Relaxed structures from a DFT study of Y on Se's site in free-standing monolayer 1T-PtSe2

They can include metastable forms and reference structures, such as a clean host or a free molecule. Learned potentials proposed many of the starting structures, and made any amorphous part.

A slab (Pt25Se49Y, charge -2, net moment 1 μB), relaxed in r2SCAN+rVV10:
75
Lattice="18.4222 0 0 -9.2111 15.9541 0 0 0 19" pbc="T T F"
Pt 0.001 0.124 7.873
Se 16.218 1.15 8.041
Se 2.204 1.151 8.036
Se 4.016 4.425 8.12
Se 14.406 4.425 8.12
Se 9.209 13.689 8.246
Se 5.607 1.055 8.349
Se -0.001 4.102 8.348
Se 9.211 1.075 8.409
Se 12.816 1.053 8.351
Se 7.422 4.286 8.378
Se 10.999 4.285 8.377
Se -1.85 7.404 8.358
Se 1.849 7.404 8.358
Se 5.54 7.486 8.404
Se 9.211 7.505 8.418
Se 12.882 7.486 8.404
Se -3.691 10.623 8.421
Se 0 10.605 8.388
Se 3.691 10.624 8.423
Se 11.057 10.689 8.449
Se -5.51 13.809 8.395
Se -1.832 13.806 8.408
Se 1.832 13.805 8.409
Se 5.509 13.81 8.4
Se 7.364 10.691 8.451
Pt 1.87 3.086 9.597
Pt 16.551 3.087 9.6
Pt 5.572 3.202 9.648
Pt 12.85 3.202 9.648
Pt 0 6.285 9.64
Pt 3.754 0.003 9.652
Pt 14.666 0.003 9.658
Pt 9.211 3.2 9.736
Pt 3.698 6.352 9.67
Pt 7.376 6.406 9.719
Pt 11.046 6.406 9.718
Pt 14.724 6.352 9.67
Pt -1.838 9.525 9.706
Pt 1.837 9.525 9.707
Pt -0.001 12.728 9.732
Pt -7.38 12.833 9.732
Pt -3.677 12.752 9.738
Pt 3.676 12.751 9.741
Pt 7.379 12.834 9.735
Pt -1.823 15.939 9.73
Pt 1.822 15.939 9.731
Pt -5.529 9.593 9.761
Pt 5.529 9.593 9.762
Pt 9.211 9.622 9.762
Y -0.001 1.023 10.322
Se 3.708 2.142 10.93
Se 14.712 2.144 10.934
Se -1.845 5.177 10.913
Se 1.844 5.176 10.913
Se 5.531 5.302 10.995
Se 9.211 5.33 11.046
Se 12.89 5.302 10.995
Se -0.001 8.415 10.995
Se -1.838 11.655 11.049
Se 7.354 2.107 11.06
Se 11.068 2.107 11.06
Se -3.663 8.468 11.052
Se 3.662 8.468 11.053
Se 7.37 8.527 11.07
Se 11.052 8.527 11.069
Se -5.525 11.748 11.091
Se 1.836 11.654 11.051
Se 5.524 11.747 11.093
Se 9.212 11.78 11.067
Se -0.001 14.849 11.073
Se -7.23 14.946 11.121
Se -3.671 14.883 11.053
Se 3.667 14.883 11.056
Se 7.229 14.947 11.127

A slab (Pt25Se49Y, charge -2, net moment 1 μB), relaxed in r2SCAN+rVV10:
75
Lattice="18.4222 0 0 -9.2111 15.9541 0 0 0 19" pbc="T T F"
Pt 8.99 15.803 7.891
Se 16.288 1.328 7.992
Se 1.969 1.09 8.086
Se 3.977 4.42 8.085
Se 14.401 4.477 8.12
Se 9.305 13.46 8.116
Se 5.536 1.045 8.29
Se 9.205 1.077 8.339
Se 12.865 1.081 8.294
Se 7.399 4.266 8.34
Se 1.842 7.42 8.345
Se 1.849 13.812 8.326
Se 5.569 13.828 8.325
Se -0.029 4.174 8.35
Se 11.008 4.281 8.355
Se -1.85 7.424 8.391
Se 5.538 7.47 8.365
Se 9.219 7.47 8.395
Se 12.899 7.473 8.426
Se -3.687 10.606 8.435
Se 0.002 10.609 8.363
Se 3.708 10.623 8.365
Se 7.384 10.649 8.403
Se 11.097 10.624 8.448
Se -5.52 13.769 8.366
Se -1.842 13.796 8.35
Pt 14.731 0.034 9.593
Pt 1.801 3.085 9.577
Pt 5.531 3.186 9.602
Pt 12.862 3.209 9.628
Pt 16.562 3.16 9.635
Pt 3.692 6.351 9.638
Pt -5.537 15.937 9.597
Pt 1.844 15.951 9.644
Pt 9.2 3.187 9.688
Pt 0.006 6.322 9.663
Pt 7.367 6.382 9.684
Pt 11.048 6.387 9.713
Pt 14.732 6.37 9.708
Pt -1.822 9.545 9.721
Pt 1.854 9.548 9.675
Pt 5.537 9.582 9.713
Pt 9.22 9.583 9.737
Pt 0.015 12.749 9.671
Pt -7.347 12.757 9.724
Pt -3.673 12.752 9.715
Pt 3.707 12.769 9.656
Pt 7.41 12.795 9.675
Pt -1.849 15.942 9.65
Pt -5.509 9.57 9.79
Y -0.088 0.962 10.276
Se 3.651 2.12 10.873
Se 14.724 2.149 10.919
Se 1.854 5.178 10.896
Se 7.327 2.093 10.995
Se 11.067 2.095 11.004
Se -1.825 5.224 10.973
Se 5.517 5.282 10.955
Se 9.198 5.304 11.017
Se 12.889 5.291 11.005
Se 0.033 8.461 11.005
Se 3.673 8.478 11.017
Se 7.363 8.505 11.034
Se -1.81 11.695 11.028
Se 1.869 11.697 10.988
Se 9.215 11.732 11.043
Se 5.54 11.753 11.02
Se -3.694 14.908 10.982
Se 0.007 14.882 10.981
Se 3.705 14.907 10.952
Se -3.632 8.482 11.095
Se 11.051 8.501 11.075
Se -5.496 11.746 11.109
Se -7.273 14.9 11.083
Se 7.222 14.888 11.096

A slab (Pt25Se49Y, charge -2, net moment 1 μB), relaxed in r2SCAN+rVV10:
75
Lattice="18.4222 0 0 -9.2111 15.9541 0 0 0 19" pbc="T T F"
Se 3.962 4.415 8.056
Se 14.448 4.415 8.059
Se 9.204 13.496 8.054
Se 1.818 1.071 8.231
Se 5.519 1.065 8.245
Se 12.889 1.066 8.246
Se 16.591 1.071 8.232
Se -0.007 4.231 8.233
Se -1.854 7.439 8.248
Se 1.839 7.439 8.246
Se -0.008 10.634 8.249
Se -5.537 13.822 8.244
Se -1.847 13.823 8.249
Se 1.833 13.823 8.248
Se 5.524 13.822 8.243
Se 9.205 1.07 8.275
Se 7.402 4.255 8.27
Se 11.008 4.255 8.272
Se 9.205 7.441 8.279
Se 5.543 7.473 8.271
Se 12.866 7.473 8.273
Se -3.7 10.627 8.276
Se 3.686 10.628 8.274
Se 7.346 10.596 8.27
Se 11.063 10.596 8.27
Pt 1.889 3.218 9.484
Pt 16.52 3.218 9.486
Pt 9.204 15.89 9.483
Pt 3.67 0.001 9.556
Pt 7.357 0 9.58
Pt 11.051 0 9.581
Pt 14.739 0.001 9.556
Pt 5.547 3.203 9.566
Pt 9.204 3.183 9.619
Pt 12.862 3.203 9.568
Pt -0.006 6.369 9.558
Pt 3.703 6.394 9.566
Pt 7.358 6.376 9.596
Pt 11.05 6.376 9.597
Pt 14.705 6.394 9.569
Pt -1.849 9.564 9.582
Pt 1.835 9.564 9.58
Pt 5.516 9.572 9.618
Pt 9.204 9.574 9.595
Pt 12.893 9.571 9.62
Pt 7.361 12.73 9.565
Pt 11.047 12.73 9.565
Pt -3.696 12.763 9.58
Pt -0.007 12.76 9.575
Pt 3.682 12.763 9.579
Y -0.006 2.122 10.946
Se 3.641 2.133 10.868
Se 7.344 2.104 10.939
Se 11.064 2.104 10.94
Se 14.767 2.132 10.869
Se -1.838 5.279 10.87
Se 1.826 5.278 10.869
Se 5.516 5.313 10.908
Se 9.203 5.314 10.926
Se 12.892 5.313 10.911
Se -3.665 8.501 10.941
Se -0.006 8.495 10.893
Se 3.652 8.501 10.939
Se 7.362 8.506 10.924
Se 11.046 8.507 10.925
Se -5.526 11.722 10.939
Se -1.846 11.699 10.902
Se 1.832 11.698 10.901
Se 5.512 11.722 10.938
Se 9.204 11.7 10.906
Se -7.402 14.915 10.867
Se -3.702 14.893 10.891
Se -0.007 14.884 10.901
Se 3.688 14.892 10.891
Se 7.389 14.914 10.867

A slab (Pt25Se49Y, net moment 1 μB), relaxed in r2SCAN+rVV10:
75
Lattice="18.4222 0 0 -9.2111 15.9541 0 0 0 19" pbc="T T F"
Se 16.577 0.83 7.943
Se 0.202 4.375 7.943
Se 14.514 4.385 7.993
Se 1.859 1.054 8.09
Se 3.735 4.27 8.117
Se 9.224 13.778 8.118
Se 5.547 1.062 8.161
Se 9.223 1.066 8.2
Se 12.892 1.086 8.195
Se 7.382 4.26 8.179
Se 11.055 4.253 8.198
Se -1.863 7.438 8.195
Se 1.815 7.428 8.177
Se 9.206 7.449 8.187
Se 12.898 7.446 8.199
Se 5.519 7.457 8.183
Se -3.68 10.626 8.201
Se -0.008 10.629 8.193
Se 3.681 10.638 8.184
Se 7.356 10.638 8.183
Se 11.056 10.623 8.18
Se -5.515 13.811 8.162
Se -1.835 13.823 8.186
Se 1.845 13.838 8.193
Se 5.528 13.859 8.177
Pt 1.865 3.182 9.382
Pt -9.191 15.942 9.383
Pt 3.685 0 9.455
Pt 7.373 -0.001 9.507
Pt 11.062 0.007 9.527
Pt 14.758 0.043 9.499
Pt 5.526 3.188 9.486
Pt 9.211 3.194 9.521
Pt 12.882 3.201 9.534
Y 16.547 3.21 9.537
Pt -0.027 6.344 9.499
Pt 3.669 6.363 9.487
Pt 7.36 6.385 9.506
Pt 11.046 6.387 9.514
Pt 14.723 6.389 9.535
Pt -1.844 9.562 9.527
Pt 1.835 9.558 9.506
Pt 5.518 9.578 9.515
Pt 9.204 9.58 9.507
Pt 12.894 9.572 9.522
Pt -7.367 12.767 9.487
Pt -3.682 12.761 9.508
Pt 0.005 12.761 9.514
Pt 3.694 12.778 9.506
Pt 7.378 12.787 9.487
Se 3.638 2.124 10.771
Se 7.356 2.124 10.836
Se 1.819 5.248 10.791
Se 5.51 5.311 10.812
Se 9.2 5.326 10.836
Se 0.003 8.482 10.834
Se 3.673 8.492 10.827
Se 7.361 8.514 10.835
Se 11.041 8.516 10.836
Se -5.53 11.714 10.837
Se -1.839 11.7 10.842
Se 1.85 11.696 10.834
Se 5.536 11.718 10.827
Se 9.209 11.719 10.813
Se -7.389 14.935 10.771
Se -3.696 14.898 10.816
Se 0.002 14.888 10.841
Se 3.71 14.902 10.834
Se 7.418 14.947 10.791
Pt 0.156 2.04 10.907
Se 11.047 2.133 10.858
Se 12.878 5.328 10.855
Se -3.692 8.512 10.858
Se 14.514 2.007 11.057
Se -1.849 5.573 11.057

A slab (Pt25Se49Y, net moment 1 μB), relaxed in HSE06:
75
Lattice="18.4601 0 0 -9.23 15.9869 0 0 0 19" pbc="T T F"
Se 16.618 0.811 7.963
Se 0.224 4.387 7.967
Se 14.534 4.399 8.018
Se 1.866 1.056 8.136
Se 3.743 4.274 8.149
Se 5.561 1.062 8.197
Se 9.242 1.067 8.231
Se 12.918 1.086 8.222
Se 7.397 4.267 8.209
Se 11.075 4.263 8.226
Se 1.823 7.441 8.2
Se -1.865 7.453 8.223
Se 5.532 7.47 8.208
Se 9.225 7.465 8.214
Se 12.924 7.462 8.229
Se -3.687 10.647 8.233
Se -0.007 10.65 8.223
Se 11.081 10.646 8.212
Se 3.688 10.66 8.211
Se 7.374 10.658 8.209
Se -5.523 13.838 8.198
Se -1.836 13.85 8.219
Se 9.248 13.807 8.15
Se 1.849 13.865 8.222
Se 5.543 13.884 8.2
Pt 1.876 3.187 9.403
Pt -9.207 15.97 9.401
Pt 11.085 0.006 9.535
Pt 14.785 0.034 9.502
Pt 5.541 3.193 9.497
Pt 9.23 3.2 9.53
Pt 12.903 3.208 9.54
Y 16.591 3.207 9.519
Pt -0.02 6.362 9.504
Pt 3.68 6.375 9.492
Pt 7.376 6.398 9.512
Pt 11.068 6.4 9.521
Pt 14.752 6.405 9.542
Pt -5.539 9.591 9.533
Pt -1.847 9.581 9.537
Pt 1.84 9.576 9.512
Pt 5.531 9.597 9.518
Pt 9.224 9.599 9.514
Pt -7.379 12.791 9.5
Pt -3.686 12.786 9.521
Pt 0.007 12.786 9.524
Pt 3.703 12.803 9.512
Pt 7.395 12.811 9.492
Pt -5.533 15.985 9.472
Pt -1.839 15.984 9.52
Se 3.654 2.126 10.766
Se 7.374 2.127 10.825
Se 11.07 2.135 10.846
Se 1.826 5.267 10.778
Se 5.523 5.323 10.797
Se 9.219 5.337 10.821
Se 12.903 5.339 10.839
Se -3.697 8.53 10.848
Se 0.002 8.497 10.822
Se 3.683 8.508 10.809
Se 7.377 8.531 10.817
Se 11.064 8.533 10.823
Se -5.538 11.736 10.827
Se -1.839 11.722 10.831
Se 1.857 11.717 10.819
Se 5.55 11.741 10.809
Se 9.228 11.742 10.799
Se -3.699 14.925 10.808
Se 0.005 14.916 10.83
Se 3.718 14.934 10.821
Se -7.399 14.96 10.766
Se 7.428 14.971 10.776
Pt 0.161 2.043 10.932
Se 14.542 2.01 11.036
Se -1.85 5.582 11.037

A slab (Pt25Se49Y, charge +2, net moment 1 μB), relaxed in HSE06:
75
Lattice="18.4601 0 0 -9.23 15.9869 0 0 0 19" pbc="T T F"
Pt 9.227 15.899 7.764
Se 2.042 1.21 8.172
Se 16.413 1.21 8.171
Se 9.229 13.555 8.21
Se -0.001 4.316 8.344
Se 5.517 1.067 8.433
Se 12.94 1.067 8.433
Se 3.715 4.287 8.407
Se 14.741 4.288 8.406
Se -1.848 7.494 8.436
Se 1.845 7.494 8.436
Se 5.529 7.466 8.444
Se 9.229 7.453 8.436
Se 12.928 7.466 8.444
Se 7.374 10.664 8.443
Se 11.084 10.664 8.443
Se 9.228 1.064 8.461
Se 7.379 4.252 8.452
Se 11.078 4.252 8.452
Se -3.688 10.68 8.472
Se -0.002 10.679 8.481
Se 3.685 10.68 8.472
Se -5.546 13.865 8.45
Se -1.852 13.86 8.478
Se 1.849 13.86 8.477
Se 5.543 13.865 8.45
Pt -1.792 3.236 9.635
Pt 1.79 3.237 9.634
Pt 3.661 0.015 9.729
Pt 14.796 0.015 9.728
Pt 5.51 3.21 9.734
Pt 12.947 3.21 9.733
Pt -3.685 6.39 9.735
Pt -0.002 6.416 9.715
Pt 3.682 6.39 9.735
Pt 7.379 6.394 9.743
Pt 11.078 6.394 9.744
Pt 9.229 9.588 9.738
Pt 7.389 12.788 9.745
Pt 11.068 12.788 9.746
Pt 7.369 0.012 9.76
Pt 11.088 0.012 9.76
Pt 9.228 3.198 9.762
Pt -5.535 9.595 9.761
Pt -1.848 9.607 9.772
Pt 1.845 9.607 9.772
Pt 5.532 9.595 9.76
Pt -3.704 12.805 9.778
Pt -0.002 12.806 9.784
Pt 3.701 12.805 9.778
Y -0.003 0.515 10.372
Se 3.584 2.163 11.023
Se 7.353 2.155 11.049
Se 11.104 2.155 11.049
Se 14.872 2.164 11.023
Se -1.802 5.276 11.006
Se 1.799 5.277 11.006
Se 7.389 8.522 11.047
Se 11.068 8.522 11.047
Se 5.527 5.331 11.051
Se 9.229 5.34 11.052
Se 12.93 5.331 11.05
Se -3.693 8.508 11.056
Se -0.001 8.519 11.063
Se 3.69 8.508 11.055
Se -5.563 11.725 11.061
Se -1.858 11.739 11.084
Se 1.855 11.739 11.083
Se 5.56 11.725 11.061
Se 9.228 11.714 11.053
Se -3.736 14.963 11.051
Se -0.002 14.953 11.07
Se 3.732 14.963 11.051
Se -7.204 14.815 11.236
Se 7.2 14.815 11.236

A slab (Pt25Se49Y, charge +1, net moment 2 μB), relaxed in HSE06:
75
Lattice="18.4601 0 0 -9.23 15.9869 0 0 0 19" pbc="T T F"
Se 3.909 4.389 8.016
Se 14.576 4.378 8.053
Se 9.231 7.462 8.138
Se 9.233 13.638 8.059
Se 5.524 1.059 8.194
Se 9.232 1.062 8.19
Se 12.939 1.056 8.212
Se 7.404 4.251 8.171
Se 11.068 4.259 8.161
Se -1.843 7.46 8.188
Se 1.832 7.453 8.193
Se 5.538 7.486 8.171
Se 12.918 7.478 8.158
Se 11.089 10.647 8.16
Se -3.689 10.661 8.186
Se -0.005 10.658 8.189
Se 3.69 10.663 8.19
Se 7.376 10.655 8.162
Se -5.539 13.859 8.19
Se -1.849 13.853 8.19
Se 1.845 13.855 8.197
Se 5.539 13.877 8.213
Se 1.786 1.053 8.277
Se 16.639 1.084 8.317
Se -0.044 4.219 8.278
Pt 7.383 0 9.491
Pt 11.074 -0.001 9.5
Pt 1.905 3.233 9.479
Pt 5.562 3.21 9.472
Pt 9.238 3.195 9.487
Pt 12.911 3.214 9.477
Pt -0.008 6.398 9.513
Pt 3.714 6.411 9.471
Pt 7.389 6.399 9.453
Pt 11.069 6.399 9.452
Pt 14.74 6.404 9.466
Pt -5.536 9.593 9.482
Pt -1.847 9.593 9.492
Pt 1.845 9.593 9.49
Pt 5.539 9.601 9.488
Pt 9.229 9.585 9.453
Pt -3.692 12.79 9.493
Pt -0.002 12.789 9.495
Pt 3.689 12.79 9.5
Pt 7.393 12.774 9.48
Pt 11.07 12.761 9.469
Pt -5.54 15.98 9.513
Pt 16.527 3.237 9.567
Pt 9.219 15.895 9.563
Pt 5.528 15.983 9.555
Se 3.713 2.15 10.79
Se 7.399 2.128 10.801
Se 11.089 2.135 10.801
Se 1.871 5.341 10.789
Se 5.555 5.34 10.759
Se 9.232 5.341 10.766
Se 12.898 5.344 10.782
Se -1.874 5.359 10.834
Se -3.698 8.52 10.79
Se 0.001 8.534 10.796
Se 3.695 8.542 10.8
Se 7.394 8.523 10.766
Se 11.064 8.519 10.766
Se -5.546 11.721 10.791
Se -1.849 11.722 10.795
Se 1.846 11.722 10.795
Se 5.546 11.734 10.802
Se 9.23 11.696 10.784
Se -7.374 14.885 10.833
Se -3.686 14.919 10.797
Se -0.003 14.923 10.796
Se 3.67 14.91 10.821
Se 14.727 2.134 10.865
Se 7.365 14.889 10.865
Y 0.063 2.172 10.984

A slab (Pt25Se49Y, net moment 1 μB), relaxed in HSE06:
75
Lattice="18.4601 0 0 -9.23 15.9869 0 0 0 19" pbc="T T F"
Pt 9.022 15.741 7.862
Se 16.39 1.314 8.076
Se 9.321 13.396 8.093
Se 1.911 1.117 8.153
Se -0.02 4.308 8.312
Se 3.738 4.3 8.307
Se 5.496 1.055 8.365
Se 9.222 1.072 8.394
Se 12.939 1.087 8.37
Se 7.38 4.242 8.411
Se 11.068 4.256 8.428
Se 14.694 4.345 8.352
Se 9.238 7.431 8.42
Se -1.86 7.487 8.414
Se 1.85 7.483 8.371
Se 5.544 7.451 8.391
Se 7.395 10.634 8.392
Se 11.12 10.614 8.438
Se -0.001 10.668 8.407
Se 3.707 10.665 8.388
Se -5.544 13.82 8.403
Se -1.856 13.849 8.403
Se 1.856 13.864 8.382
Se 5.576 13.867 8.363
Se 12.927 7.459 8.45
Se -3.693 10.651 8.454
Pt 14.801 0.028 9.642
Pt -1.793 3.248 9.615
Pt 1.753 3.194 9.568
Pt -5.595 15.975 9.648
Pt 7.358 0.004 9.683
Pt 11.091 0.01 9.679
Pt 5.486 3.19 9.672
Pt 9.22 3.185 9.722
Pt 12.949 3.209 9.698
Pt -3.679 6.397 9.735
Pt 0.006 6.409 9.665
Pt 3.681 6.382 9.668
Pt 7.375 6.376 9.709
Pt 11.078 6.38 9.739
Pt -1.833 9.603 9.734
Pt 1.858 9.604 9.691
Pt 5.542 9.586 9.695
Pt 9.238 9.568 9.711
Pt 11.096 12.739 9.712
Pt -3.694 12.793 9.73
Pt 0.009 12.803 9.698
Pt 3.717 12.805 9.675
Pt 7.416 12.77 9.659
Pt -5.519 9.576 9.771
Y -0.077 0.638 10.308
Se 3.568 2.129 10.93
Se 1.814 5.26 10.926
Se 7.336 2.127 10.991
Se 11.098 2.127 11
Se 14.855 2.149 10.968
Se -1.787 5.294 10.988
Se 5.508 5.311 10.987
Se 9.217 5.316 11.028
Se 12.937 5.318 11.035
Se 0.028 8.527 11.005
Se 3.687 8.511 10.99
Se 7.379 8.513 11.003
Se 11.07 8.509 11.045
Se -1.826 11.745 11.026
Se 1.872 11.744 10.988
Se 5.557 11.733 10.979
Se 9.229 11.705 10.997
Se 0.001 14.943 10.984
Se 3.736 14.949 10.956
Se -3.737 14.954 10.979
Se -3.652 8.517 11.066
Se -5.52 11.724 11.063
Se -7.264 14.827 11.126
Se 7.201 14.807 11.138

A slab (Pt25Se49Y, charge +2, net moment 1 μB), relaxed in rev-vdW-DF2:
75
Lattice="18.5935 0 0 -9.2967 16.1024 0 0 0 19" pbc="T T F"
Pt 9.3 15.858 7.831
Se 9.291 13.498 7.968
Se 1.949 1.259 8.068
Se 16.648 1.252 8.065
Se 0.003 4.399 8.236
Se 5.501 1.071 8.331
Se 13.094 1.07 8.331
Se 3.722 4.322 8.324
Se 14.876 4.319 8.324
Se -5.643 13.956 8.336
Se 5.642 13.951 8.336
Se 9.298 1.063 8.362
Se 7.424 4.257 8.385
Se 11.174 4.256 8.385
Se 5.569 7.504 8.377
Se 9.298 7.468 8.371
Se 13.026 7.505 8.376
Se -1.861 7.56 8.355
Se 1.863 7.56 8.357
Se -3.729 10.749 8.374
Se 3.729 10.748 8.376
Se 7.432 10.698 8.364
Se 11.159 10.702 8.363
Se 0 10.763 8.376
Se -1.886 13.958 8.357
Se 1.886 13.957 8.358
Pt 3.592 0.02 9.629
Pt 15.004 0.016 9.627
Pt -1.729 3.265 9.581
Pt 1.735 3.27 9.585
Pt 7.395 0.009 9.664
Pt 11.2 0.008 9.664
Pt 5.51 3.215 9.675
Pt 9.298 3.199 9.706
Pt 13.087 3.213 9.675
Pt -3.692 6.429 9.685
Pt 3.694 6.43 9.686
Pt 7.426 6.41 9.699
Pt 11.17 6.41 9.699
Pt 0 6.487 9.661
Pt 5.574 9.646 9.708
Pt 9.297 9.619 9.689
Pt 13.019 9.648 9.705
Pt -1.864 9.694 9.701
Pt 1.863 9.693 9.703
Pt 7.47 12.844 9.685
Pt 11.121 12.85 9.684
Pt -3.762 12.904 9.684
Pt 0 12.914 9.683
Pt 3.761 12.902 9.686
Y 0 0.624 10.327
Se 7.387 2.147 10.998
Se 11.209 2.146 10.999
Se 3.552 2.163 10.977
Se 15.048 2.159 10.973
Se -1.794 5.327 10.986
Se 1.795 5.33 10.989
Se 5.546 5.346 11.021
Se 9.298 5.348 11.026
Se 13.05 5.345 11.021
Se -3.706 8.578 11.025
Se -0.001 8.616 11.026
Se 3.705 8.577 11.028
Se 7.438 8.556 11.025
Se 11.157 8.557 11.023
Se -5.61 11.806 11.009
Se 5.608 11.805 11.012
Se 9.297 11.756 11.029
Se -1.88 11.855 11.012
Se 1.878 11.855 11.013
Se -3.81 15.082 10.963
Se 0 15.074 10.984
Se 3.812 15.081 10.963
Se -7.307 14.897 11.169
Se 7.312 14.895 11.168

A slab (Pt25Se49Y, charge +1), relaxed in rev-vdW-DF2:
75
Lattice="18.5935 0 0 -9.2967 16.1024 0 0 0 19" pbc="T T F"
Pt 9.284 15.791 7.849
Se 9.305 13.432 7.931
Se 1.903 1.234 8.059
Se 16.678 1.246 8.056
Se -0.004 4.416 8.205
Se 5.482 1.079 8.328
Se 13.105 1.081 8.328
Se 3.71 4.334 8.318
Se 14.877 4.337 8.321
Se -1.874 7.572 8.344
Se 1.869 7.572 8.341
Se -5.649 13.945 8.325
Se 5.646 13.948 8.322
Se -1.893 13.962 8.342
Se 1.888 13.963 8.341
Se 9.293 1.073 8.358
Se 7.413 4.251 8.405
Se 11.174 4.252 8.406
Se 5.57 7.5 8.387
Se 9.295 7.455 8.389
Se 13.019 7.5 8.391
Se -3.74 10.747 8.372
Se 3.736 10.748 8.367
Se 7.431 10.688 8.364
Se 11.163 10.685 8.368
Se -0.002 10.769 8.358
Pt 3.573 0.011 9.613
Pt 11.203 0.014 9.65
Pt 15.014 0.014 9.613
Pt -1.688 3.255 9.567
Pt 1.679 3.251 9.564
Pt -0.002 6.497 9.628
Pt 7.385 0.014 9.65
Pt 5.482 3.21 9.686
Pt 9.293 3.196 9.718
Pt 13.105 3.212 9.687
Pt -3.69 6.441 9.69
Pt 3.685 6.44 9.685
Pt 7.419 6.403 9.716
Pt 11.169 6.403 9.718
Pt 5.575 9.647 9.706
Pt 9.295 9.611 9.693
Pt 13.016 9.645 9.712
Pt -1.865 9.701 9.689
Pt 1.862 9.701 9.686
Pt 7.471 12.838 9.669
Pt 11.122 12.834 9.674
Pt -3.764 12.905 9.674
Pt -0.002 12.921 9.665
Pt 3.761 12.906 9.67
Y -0.008 0.657 10.314
Se -3.82 15.084 10.947
Se 3.815 15.083 10.945
Se 7.374 2.138 11.001
Se 11.213 2.138 11.001
Se 3.514 2.152 10.958
Se 15.072 2.153 10.96
Se -1.786 5.329 10.958
Se 1.783 5.326 10.954
Se 5.526 5.344 11.023
Se 9.293 5.339 11.044
Se 13.062 5.344 11.026
Se -3.697 8.589 11.031
Se 0 8.622 11.005
Se 3.695 8.59 11.026
Se 7.432 8.556 11.029
Se 11.156 8.555 11.032
Se -5.607 11.815 11.011
Se 5.606 11.816 11.004
Se 9.294 11.754 11.019
Se -1.876 11.863 10.999
Se 1.874 11.863 10.996
Se -0.002 15.079 10.964
Se -7.325 14.892 11.15
Se 7.314 14.89 11.151

A slab (Pt25Se49Y, net moment 1 μB), relaxed in rev-vdW-DF2:
75
Lattice="18.5935 0 0 -9.2967 16.1024 0 0 0 19" pbc="T T F"
Pt 9.123 15.828 7.841
Se 16.545 1.31 8.033
Se 9.361 13.472 8.039
Se 1.915 1.161 8.109
Se 5.516 1.07 8.35
Se 3.728 4.322 8.311
Se -0.015 4.373 8.251
Se 14.838 4.361 8.342
Se 1.866 7.551 8.345
Se 5.631 13.967 8.338
Se 9.289 1.082 8.38
Se 13.058 1.094 8.351
Se 7.427 4.264 8.412
Se 11.154 4.274 8.425
Se 5.58 7.498 8.382
Se 9.301 7.473 8.412
Se 13.02 7.506 8.429
Se -1.876 7.555 8.379
Se -3.729 10.736 8.42
Se 3.736 10.746 8.367
Se 7.444 10.704 8.376
Se 11.19 10.685 8.412
Se -0.002 10.758 8.377
Se -5.608 13.933 8.367
Se -1.879 13.961 8.374
Se 1.875 13.971 8.357
Pt 3.625 0 9.639
Pt 14.947 0.029 9.635
Pt 1.716 3.228 9.57
Pt -1.747 3.263 9.598
Pt 7.4 0.01 9.684
Pt 11.183 0.015 9.679
Pt 5.498 3.211 9.69
Pt 9.288 3.204 9.74
Pt 13.074 3.226 9.708
Pt -3.694 6.443 9.733
Pt 3.692 6.429 9.681
Pt 7.423 6.414 9.727
Pt 11.163 6.417 9.75
Pt 0.003 6.474 9.65
Pt 9.301 9.629 9.716
Pt -1.852 9.686 9.724
Pt 1.869 9.686 9.69
Pt 5.578 9.652 9.704
Pt 11.158 12.834 9.702
Pt -3.736 12.896 9.717
Pt 0.006 12.908 9.691
Pt 3.749 12.904 9.674
Pt 7.471 12.86 9.666
Pt -5.563 9.645 9.765
Y -0.082 0.661 10.278
Se 3.55 2.146 10.96
Se 7.378 2.142 11.023
Se 11.195 2.141 11.029
Se 15.014 2.162 10.985
Se -1.783 5.329 10.999
Se 1.802 5.312 10.958
Se 5.53 5.348 11.025
Se 0.02 8.603 11.022
Se 3.704 8.579 11.019
Se 7.428 8.57 11.037
Se -1.851 11.844 11.036
Se 1.882 11.842 11.008
Se 5.591 11.817 11.009
Se 9.295 11.784 11.025
Se -3.785 15.068 10.994
Se 0.002 15.06 11.001
Se 3.781 15.063 10.974
Se 9.285 5.35 11.067
Se 13.049 5.353 11.062
Se -3.679 8.584 11.08
Se 11.154 8.567 11.07
Se -5.569 11.815 11.074
Se -7.346 14.936 11.135
Se 7.278 14.911 11.159

A slab (Pt25Se49Y, charge -1), relaxed in rev-vdW-DF2:
75
Lattice="18.5935 0 0 -9.2967 16.1024 0 0 0 19" pbc="T T F"
Se 3.978 4.444 8.053
Se 14.619 4.442 8.056
Se 9.296 13.654 8.052
Se 1.836 1.086 8.249
Se 5.583 1.08 8.242
Se 13.012 1.08 8.244
Se -1.867 7.515 8.243
Se 1.867 7.515 8.242
Se 9.297 7.514 8.242
Se 0 10.734 8.238
Se -5.581 13.948 8.241
Se 5.581 13.949 8.243
Se -1.86 13.956 8.237
Se 1.86 13.956 8.238
Se 9.297 1.083 8.26
Se 16.757 1.087 8.251
Se 0 4.268 8.25
Se 7.468 4.293 8.251
Se 11.128 4.293 8.252
Se 5.593 7.541 8.251
Se 13.002 7.54 8.251
Se -3.727 10.73 8.26
Se 3.727 10.73 8.26
Se 7.421 10.709 8.251
Se 11.172 10.708 8.25
Pt 1.918 3.254 9.507
Pt 16.676 3.254 9.51
Pt 9.297 16.034 9.508
Pt 3.716 0.001 9.555
Pt 7.436 0 9.57
Pt 11.158 0 9.571
Pt 14.878 0.001 9.557
Pt 5.601 3.233 9.556
Pt 9.297 3.219 9.598
Pt 12.993 3.233 9.559
Pt 0 6.438 9.557
Pt 7.443 6.445 9.569
Pt 11.151 6.444 9.569
Pt 3.741 6.455 9.557
Pt 14.853 6.454 9.558
Pt -5.577 9.662 9.597
Pt -1.859 9.66 9.571
Pt 1.858 9.66 9.571
Pt 5.576 9.662 9.598
Pt 9.297 9.655 9.569
Pt -3.719 12.883 9.57
Pt 0 12.882 9.565
Pt 3.719 12.883 9.571
Pt 7.437 12.855 9.557
Pt 11.157 12.855 9.556
Y 0.002 2.146 10.948
Se 7.427 2.129 10.925
Se 11.166 2.128 10.926
Se 3.714 2.162 10.863
Se 14.88 2.162 10.865
Se -1.87 5.356 10.865
Se 1.871 5.355 10.864
Se 5.583 5.37 10.882
Se 9.297 5.371 10.906
Se 13.01 5.37 10.884
Se -3.698 8.589 10.926
Se 0 8.584 10.889
Se 3.697 8.588 10.926
Se 7.44 8.586 10.906
Se 11.153 8.586 10.906
Se -5.567 11.827 10.925
Se -1.856 11.811 10.893
Se 1.856 11.811 10.894
Se 5.567 11.827 10.926
Se 9.297 11.803 10.883
Se -7.453 15.024 10.863
Se -3.723 15.031 10.888
Se 0 15.025 10.894
Se 3.722 15.031 10.889
Se 7.454 15.024 10.864
